Relaxed surfaces of Ni2CuB (C2/m)

Miller indices refer to the conventional cell with roughly a = 9.5 Å, b = 2.8 Å, c = 5.9 Å, beta = 93.4°. A slab's termination, or an adsorbate's site, needn't be the most stable one. Unless it was free, the lattice is the bulk crystal's, which may come from another functional.

A (001) slab (4 B, 4 Cu and 8 Ni atoms), relaxed in RPBE with the first 11 atoms held:
16
Lattice="2.8087 0 0 -1.4043 4.8113 0 0 0 24.4958" pbc="T T F"
Ni 0 0.63 5.897
Ni 1.404 2.845 5.989
B 0 4.102 6.677
B 1.404 1.06 7.304
Ni 0 2.345 7.975
Ni 1.404 4.54 8.242
Cu 1.404 1.281 9.806
Cu 0 3.53 10.193
Ni 0 0.263 11.803
Ni 1.404 2.468 12.007
B 0 3.746 12.671
B 1.404 0.698 13.289
Ni 0 1.968 13.979
Ni 1.404 4.201 14.196
Cu 1.404 0.947 15.787
Cu 0 3.165 16.113

A (001) slab with H added as an adsorbate (8 B, 8 Cu, 1 H and 16 Ni atoms), relaxed in RPBE with the first 20 atoms held:
33
Lattice="1.4043 4.8113 0 -5.6174 0 0 0 0 24.4958" pbc="T T F"
Cu -2.809 3.161 5.878
Cu 0 3.161 5.878
Cu -4.213 0.944 6.206
Cu -1.404 0.944 6.206
Ni -4.213 4.196 7.795
Ni -1.404 4.196 7.795
Ni -2.809 1.967 8.014
Ni 0 1.967 8.014
B -4.213 0.69 8.685
B -1.404 0.69 8.685
B -2.809 3.746 9.325
B 0 3.746 9.325
Ni -4.213 2.468 9.989
Ni -1.404 2.468 9.989
Ni -2.809 0.263 10.193
Ni 0 0.263 10.193
Cu -2.809 3.53 11.803
Cu 0 3.53 11.803
Cu -4.213 1.281 12.19
Cu -1.404 1.281 12.19
Ni -4.259 4.528 13.787
Ni -1.359 4.54 13.778
Ni -2.799 2.348 14.016
Ni -0.012 2.343 14.023
B -4.214 1.025 14.504
B -1.406 1.086 14.788
B -2.811 4.061 15.253
B 0 4.167 15.408
Ni -1.4 2.867 16.011
Ni -2.929 0.659 16.096
Ni 0.118 0.655 16.097
Ni -4.223 2.859 16.052
H -4.208 1.406 17.052

A (001) slab with H added as an adsorbate (8 B, 8 Cu, 1 H and 16 Ni atoms), relaxed in RPBE with the first 20 atoms held:
33
Lattice="1.4043 4.8113 0 -5.6174 0 0 0 0 24.4958" pbc="T T F"
Cu -2.809 3.161 5.878
Cu 0 3.161 5.878
Cu -4.213 0.944 6.206
Cu -1.404 0.944 6.206
Ni -4.213 4.196 7.795
Ni -1.404 4.196 7.795
Ni -2.809 1.967 8.014
Ni 0 1.967 8.014
B -4.213 0.69 8.685
B -1.404 0.69 8.685
B -2.809 3.746 9.325
B 0 3.746 9.325
Ni -4.213 2.468 9.989
Ni -1.404 2.468 9.989
Ni -2.809 0.263 10.193
Ni 0 0.263 10.193
Cu -2.809 3.53 11.803
Cu 0 3.53 11.803
Cu -4.213 1.281 12.19
Cu -1.404 1.281 12.19
Ni -1.41 4.524 13.748
Ni -4.206 4.539 13.773
Ni 0.007 2.347 13.981
Ni -2.817 2.356 14.065
B -1.404 1.065 14.649
B -4.213 1.04 14.669
B 0 4.126 15.268
B -2.812 4.082 15.36
Ni -4.281 2.839 16.045
Ni -1.34 2.838 16.037
Ni -2.806 0.629 16.071
Ni -0.004 0.649 16.107
H -0.008 2.105 16.986
